Relaxed structures from a DFT study of a free-standing (101) film of 5 cation layers cut from tetragonal (P42/nmc) Hf0.5Zr0.5O2; indexed on a 3.6 × 3.6 × 5.2 Å cell, Hf and Zr in alternate planes, with 4 H2O taken up on each face per 45 Å² cell

They can include metastable forms, forms that only their symmetry keeps from distorting, and reference structures, such as a clean host or a free molecule. Many lattices were held, and may come from another functional. Learned potentials proposed many of the starting structures, and made any amorphous part.

A film (16 H, 10 Hf, 48 O and 10 Zr atoms), relaxed in r2SCAN+rVV10:
84
Lattice="7.1594 0 0 3.5797 6.2971 0 0 0 34.6" pbc="T T F"
H 10.243 5.863 6.993
O 3.814 5.789 7.612
H 3.799 4.855 7.931
H 1.58 0.984 8.377
H 5.987 1.488 8.659
H 2.803 2.986 8.851
O 1.639 1.711 9.009
H 4.343 2.774 8.96
O 3.646 3.5 8.979
O 5.194 1.395 9.198
H 3.864 0.046 9.401
H 3.506 6.166 9.364
O 6.866 6.024 10.114
O 3.588 6.18 10.339
O 8.91 3.604 10.801
O 5.491 3.525 10.904
Zr 1.819 1.291 11.002
Zr 5.503 1.37 11.296
Hf 3.63 4.256 11.283
Hf 7.207 4.442 11.453
O 3.587 2.054 11.694
O 7.289 2.039 11.968
O 5.416 5.811 12.185
O 8.784 5.821 12.175
O 3.487 4.233 13.285
O 7.146 4.284 13.464
O 5.402 1.67 13.638
O 1.863 1.592 13.868
Zr 8.983 5.595 14.24
Zr 5.463 5.677 14.242
Hf 7.221 2.393 14.315
Hf 3.645 2.453 14.352
O 7.178 0.121 14.837
O 3.683 0.196 14.891
O 5.265 3.793 15.157
O 8.929 3.779 15.223
O 6.997 2.237 16.333
O 3.586 2.332 16.378
O 5.466 5.9 16.618
O 8.994 5.93 16.784
Zr 5.418 3.596 17.199
Hf 7.285 0.412 17.254
Hf 3.627 0.482 17.315
Zr 9.076 3.656 17.287
O 7.21 4.35 17.902
O 3.693 4.538 17.851
O 1.761 1.752 18.068
O 5.15 1.818 18.268
O 3.245 0.154 19.301
O 7.182 0.409 19.292
O 9.124 3.808 19.577
O 5.384 3.942 19.877
Zr 1.848 1.558 20.183
Hf 7.345 4.673 20.165
Zr 5.516 1.721 20.287
Hf 3.616 4.867 20.317
O 7.302 2.585 20.859
O 8.928 6.05 20.886
O 3.623 2.159 21.002
O 4.927 6.198 21.372
O 3.051 4.349 22.221
O 7.166 4.806 22.188
O 5.628 1.74 22.57
O 1.695 1.977 23.03
Zr 8.992 5.92 23.04
Hf 3.748 2.624 23.184
Hf 7.143 3.031 23.181
Zr 5.408 6.016 23.385
O 3.698 0.591 23.718
O 5.278 3.968 23.735
O 10.675 6.263 24.111
O 8.267 4.445 24.436
H 8.969 3.978 24.945
H 6.938 1.203 25.038
O 6.994 2.201 25.216
O 3.199 2.916 25.204
H 2.701 2.158 25.535
H 6.881 5.685 25.59
O 5.941 5.912 25.696
H 6.312 2.55 25.835
H 4.311 3.287 26.127
H 5.545 5.113 26.12
O 5.145 3.521 26.688
H 4.914 3.37 27.607

A film (16 H, 10 Hf, 48 O and 10 Zr atoms), relaxed in r2SCAN+rVV10:
84
Lattice="7.1594 0 0 3.5797 6.2971 0 0 0 31.5" pbc="T T F"
H 1.79 1.172 6.978
H 5.369 1.172 6.978
H 2.824 3.211 7.483
H 4.336 3.21 7.483
H 6.404 3.211 7.483
H 7.916 3.21 7.483
O 3.58 3.839 7.582
O 7.16 3.839 7.582
O 1.79 1.845 7.662
O 5.37 1.845 7.662
H 3.579 6.155 7.869
H 7.159 6.155 7.869
O 3.58 6.291 8.821
O 7.159 6.291 8.821
O 5.37 3.597 9.536
O 8.95 3.597 9.536
Zr 1.791 1.405 9.75
Zr 5.37 1.405 9.75
Hf 3.581 4.442 9.908
Hf 7.16 4.442 9.908
O 3.58 2.098 10.439
O 7.16 2.098 10.439
O 5.369 5.85 10.701
O 8.949 5.85 10.701
O 3.58 4.331 11.922
O 7.159 4.331 11.922
O 1.79 1.651 12.253
O 5.37 1.651 12.253
Hf 3.58 2.464 12.836
Hf 7.16 2.464 12.836
Zr 5.37 5.664 12.778
Zr 8.95 5.664 12.778
O 3.58 0.198 13.39
O 7.16 0.198 13.39
O 5.369 3.79 13.694
O 8.949 3.79 13.694
O 3.58 2.32 14.876
O 7.16 2.32 14.876
O 5.37 5.934 15.181
O 8.95 5.934 15.18
Zr 5.37 3.639 15.744
Zr 8.95 3.639 15.744
Hf 3.58 0.46 15.786
Hf 7.16 0.46 15.786
O 3.58 4.483 16.351
O 7.16 4.483 16.351
O 1.79 1.762 16.647
O 5.37 1.762 16.647
O 3.58 0.293 17.83
O 7.16 0.293 17.83
O 5.37 3.923 18.14
O 8.949 3.923 18.14
Zr 1.79 1.635 18.694
Zr 5.369 1.635 18.694
Hf 3.58 4.73 18.751
Hf 7.16 4.73 18.751
O 3.58 2.473 19.267
O 7.159 2.473 19.267
O 5.37 6.045 19.603
O 8.95 6.045 19.603
O 3.581 4.533 20.823
O 7.161 4.533 20.823
O 1.79 2.02 21.092
O 5.369 2.02 21.092
Zr 5.369 5.951 21.62
Zr 8.949 5.951 21.62
Hf 3.579 2.697 21.78
Hf 7.159 2.697 21.78
O 3.579 0.522 21.989
O 7.159 0.522 21.989
O 5.37 4.074 22.714
O 8.95 4.074 22.714
H 5.371 4.201 23.667
H 8.951 4.201 23.667
O 3.58 2.265 23.845
O 7.16 2.265 23.844
O 1.789 0.261 23.979
O 5.369 0.261 23.979
H 1.035 0.894 24.06
H 2.545 0.891 24.061
H 4.615 0.894 24.06
H 6.125 0.891 24.061
H 3.582 2.944 24.522
H 7.162 2.944 24.522

A film (16 H, 10 Hf, 48 O and 10 Zr atoms), relaxed in r2SCAN+rVV10:
84
Lattice="7.1594 0 0 3.5797 6.2971 0 0 0 32.9" pbc="T T F"
H 10.142 6.017 7.012
O 3.82 5.789 7.425
H 3.732 4.852 7.716
H 1.516 0.966 8.191
H 6.176 1.799 8.566
H 2.766 2.924 8.643
H 4.325 2.809 8.737
O 1.604 1.691 8.823
O 3.583 3.481 8.778
O 5.341 1.49 8.941
H 7.391 6.265 9.093
H 3.576 6.155 9.167
O 7.039 6.147 9.981
O 3.622 6.155 10.146
O 8.833 3.583 10.616
O 5.436 3.576 10.702
Zr 1.75 1.325 10.84
Zr 5.396 1.354 11.035
Hf 3.535 4.254 11.089
Hf 7.14 4.465 11.283
O 3.54 2.095 11.501
O 7.186 2.013 11.761
O 8.843 5.8 11.976
O 5.538 5.873 12.006
O 3.582 4.282 13.094
O 7.17 4.278 13.283
O 5.319 1.658 13.483
O 1.823 1.64 13.638
Zr 8.936 5.643 14.05
Zr 5.389 5.686 14.045
Hf 7.144 2.377 14.102
Hf 3.577 2.498 14.197
O 7.141 0.181 14.607
O 3.603 0.177 14.726
O 5.29 3.802 14.99
O 9.063 3.821 15.013
O 7.161 2.32 16.136
O 3.595 2.313 16.226
O 8.974 5.95 16.509
O 5.355 5.955 16.479
Zr 5.369 3.653 17.034
Hf 3.583 0.435 17.085
Hf 7.165 0.487 17.129
Zr 8.968 3.66 17.056
O 7.162 4.495 17.619
O 3.594 4.493 17.687
O 1.757 1.783 17.962
O 5.423 1.788 17.967
O 3.586 0.304 19.129
O 7.171 0.307 19.166
O 5.397 3.946 19.466
O 8.941 3.95 19.452
Zr 1.796 1.654 20.005
Zr 5.386 1.66 20.006
Hf 3.59 4.729 20.072
Hf 7.168 4.763 20.086
O 3.588 2.501 20.527
O 7.173 2.487 20.63
O 5.392 6.071 20.93
O 8.944 6.071 20.927
O 3.586 4.54 22.14
O 7.168 4.569 22.156
O 1.821 2.045 22.421
O 5.361 2.049 22.417
Zr 5.387 5.979 22.945
Zr 8.957 5.977 22.942
Hf 7.171 2.714 23.072
Hf 3.591 2.726 23.153
O 3.592 0.545 23.349
O 7.17 0.546 23.288
O 5.36 4.103 24.041
O 8.972 4.1 24.04
H 5.373 4.235 24.993
H 8.956 4.235 24.992
O 7.167 2.289 25.144
O 3.59 2.294 25.209
O 1.782 0.287 25.312
O 5.401 0.282 25.312
H 1.034 0.929 25.381
H 2.543 0.907 25.405
H 4.636 0.895 25.407
H 6.145 0.93 25.379
H 7.163 2.973 25.817
H 3.586 2.971 25.888

A film (16 H, 10 Hf, 48 O and 10 Zr atoms), relaxed in r2SCAN+rVV10:
84
Lattice="7.1594 0 0 3.5797 6.2971 0 0 0 33.3" pbc="T T F"
H 1.854 0.997 6.977
H 3.096 3.745 7.535
O 1.974 1.705 7.616
H 7.942 2.757 7.613
H 4.344 1.098 7.722
H 6.365 2.81 7.662
O 7.157 3.354 7.841
O 3.993 4.024 7.779
H 4.439 3.118 7.855
H 6.982 0.177 8.012
H 6.346 5.47 8.043
O 5.042 1.654 8.087
O 7.208 0.179 8.947
O 6.689 5.846 8.862
O 2.085 3.448 9.462
Zr 1.944 1.299 9.73
O 5.425 3.533 10.014
Hf 7.452 4.239 10.015
Zr 5.598 1.421 10.135
Hf 3.711 4.585 10.071
O 8.973 5.706 10.648
O 7.46 2.205 10.676
O 3.618 1.546 10.778
O 4.909 5.999 11.058
O 3.196 3.993 11.96
O 7.182 4.485 11.997
O 5.647 1.467 12.315
O 1.825 1.599 12.933
Zr 9.06 5.536 12.85
Hf 3.811 2.313 12.951
Hf 7.257 2.629 13.062
Zr 5.559 5.751 13.053
O 3.841 0.261 13.641
O 5.384 3.725 13.637
O 3.611 5.955 13.791
O 8.495 3.978 14.096
O 6.726 2.015 14.929
O 3.572 2.523 14.966
O 5.635 5.792 15.279
Zr 5.463 3.575 15.814
Hf 0.225 0.345 15.935
O 8.964 5.921 15.887
Hf 3.654 0.665 16.015
Zr 9.15 3.764 16.082
O 1.78 1.747 16.619
O 3.834 4.597 16.631
O 7.175 3.975 16.77
O 4.896 2.005 17.064
O 3.115 0.052 17.897
O 7.153 0.545 17.963
O 9.202 3.801 18.264
Zr 1.867 1.58 18.829
O 5.368 3.952 18.863
Hf 7.367 4.677 18.88
Zr 5.548 1.8 19.037
Hf 3.634 4.975 19.026
O 8.911 6.08 19.538
O 7.385 2.631 19.611
O 3.589 2.015 19.757
O 1.293 0.012 20.09
O 3.02 4.35 20.878
O 7.162 4.874 20.903
O 5.645 1.777 21.254
Zr 8.991 5.955 21.731
O 1.692 2.003 21.86
Hf 3.745 2.659 21.892
Hf 7.15 3.084 21.895
Zr 5.422 6.078 22.101
O 5.273 4.01 22.424
O 3.731 0.635 22.454
O 10.668 6.27 22.802
O 8.276 4.485 23.139
H 8.986 4.026 23.644
H 6.91 1.235 23.747
O 6.951 2.23 23.918
O 3.219 2.979 23.918
H 2.702 2.23 24.242
H 6.872 5.772 24.315
O 5.923 5.965 24.401
H 6.272 2.574 24.542
H 4.309 3.348 24.838
H 5.542 5.155 24.824
O 5.147 3.585 25.402
H 4.912 3.452 26.323
